Relaxed structures: Fm-3m Au(111) on Fm-3m BaTe(100)

10 cells of Au(111) on 3 of BaTe(100), with [1-21] along [011]; the film is strained by +2.5% and −1.4% in the plane and −0.8% along its normal. The learned potential PET-MAD placed the film on the substrate, for up to three pairs of terminations. DFT then relaxed up to 6 Å on each side of the interface, with the rest of the substrate held and the rest of the film rigid, and the same atoms of each slab alone.

The interface (Au50Ba18Te18), relaxed in r2SCAN+rVV10:
86
Lattice="4.9642 0 0 0 14.8927 0 0 0 43.2" pbc="T T F"
Te 0.005 0.005 6.626
Te 0.005 4.969 6.626
Te 0.005 9.933 6.626
Ba 2.488 2.485 6.705
Ba 2.488 7.449 6.705
Ba 2.488 12.414 6.705
Ba 0.006 0.006 10.107
Te 2.486 2.488 10.127
Ba 0.006 4.97 10.107
Te 2.486 7.453 10.127
Ba 0.006 9.934 10.107
Te 2.486 12.417 10.127
Te 0 0 13.629
Ba 2.482 2.482 13.629
Te 0 4.964 13.629
Ba 2.482 7.446 13.629
Te 0 9.928 13.629
Ba 2.482 12.411 13.629
Ba 0 0 17.139
Te 2.482 2.482 17.139
Ba 0 4.964 17.139
Te 2.482 7.446 17.139
Ba 0 9.928 17.139
Te 2.482 12.411 17.139
Te 4.961 0.002 20.641
Ba 2.479 2.48 20.635
Te 4.96 4.96 20.633
Ba 2.479 7.437 20.641
Te 4.961 9.913 20.642
Ba 2.48 12.405 20.624
Te 2.47 2.489 24.138
Ba 4.951 4.949 24.134
Te 2.475 12.394 24.065
Te 2.469 7.413 24.169
Ba 4.953 9.912 24.158
Ba 4.952 14.883 24.159
Au 2.543 3.391 26.881
Au 2.54 6.363 26.886
Au 2.554 12.326 26.893
Au 2.558 9.371 27.049
Au 2.56 0.39 27.064
Au 0.064 1.884 27.12
Au 0.059 7.87 27.112
Au 0.051 4.877 27.241
Au 0.073 10.839 27.207
Au 0.073 13.811 27.194
Au 1.806 1.924 29.446
Au 1.873 4.876 29.384
Au 1.804 7.829 29.442
Au 1.83 10.847 29.449
Au 4.277 0.426 29.493
Au 4.277 3.364 29.486
Au 4.277 6.388 29.485
Au 4.276 9.32 29.492
Au 4.263 12.324 29.492
Au 1.824 13.791 29.452
Au 1.014 0.404 31.808
Au 3.496 1.894 31.808
Au 1.014 3.383 31.808
Au 3.496 4.872 31.808
Au 1.014 6.362 31.808
Au 3.496 7.851 31.808
Au 1.014 9.34 31.808
Au 3.496 10.829 31.808
Au 1.014 12.319 31.808
Au 3.496 13.808 31.808
Au 2.682 0.4 34.159
Au 0.2 1.889 34.159
Au 2.682 3.378 34.159
Au 0.2 4.868 34.159
Au 2.682 6.357 34.159
Au 0.2 7.846 34.159
Au 2.682 9.335 34.159
Au 0.2 10.825 34.159
Au 2.682 12.314 34.159
Au 0.2 13.803 34.159
Au 4.348 0.4 36.564
Au 1.866 1.89 36.564
Au 4.348 3.379 36.564
Au 1.866 4.868 36.564
Au 4.348 6.357 36.564
Au 1.866 7.847 36.564
Au 4.348 9.336 36.564
Au 1.866 10.825 36.564
Au 4.348 12.314 36.564
Au 1.866 13.804 36.564

The strained slab of Fm-3m Au(111) alone (Au50), relaxed in r2SCAN+rVV10:
50
Lattice="4.9642 0 0 0 14.8927 0 0 0 23.04" pbc="T T F"
Au 2.588 0.399 6.817
Au 0.106 1.887 6.819
Au 2.588 3.378 6.821
Au 0.106 4.867 6.822
Au 2.587 6.358 6.822
Au 0.105 7.849 6.821
Au 2.589 9.339 6.818
Au 0.107 10.827 6.817
Au 2.589 12.315 6.816
Au 0.107 13.805 6.816
Au 4.284 0.394 9.192
Au 1.802 1.883 9.192
Au 4.285 3.373 9.192
Au 1.803 4.864 9.193
Au 4.285 6.355 9.192
Au 1.803 7.845 9.192
Au 4.285 9.335 9.192
Au 1.803 10.823 9.191
Au 4.285 12.311 9.19
Au 1.802 13.799 9.191
Au 1.005 0.394 11.527
Au 3.487 1.883 11.527
Au 1.005 3.373 11.527
Au 3.487 4.862 11.527
Au 1.005 6.351 11.527
Au 3.487 7.84 11.527
Au 1.005 9.33 11.527
Au 3.487 10.819 11.527
Au 1.005 12.308 11.527
Au 3.487 13.797 11.527
Au 2.673 0.39 13.878
Au 0.191 1.879 13.878
Au 2.673 3.368 13.878
Au 0.191 4.857 13.878
Au 2.673 6.346 13.878
Au 0.191 7.836 13.878
Au 2.673 9.325 13.878
Au 0.191 10.814 13.878
Au 2.673 12.304 13.878
Au 0.191 13.793 13.878
Au 4.339 0.39 16.284
Au 1.857 1.879 16.284
Au 4.339 3.369 16.284
Au 1.857 4.858 16.284
Au 4.339 6.347 16.284
Au 1.857 7.836 16.284
Au 4.339 9.326 16.284
Au 1.857 10.815 16.284
Au 4.339 12.304 16.284
Au 1.857 13.793 16.284
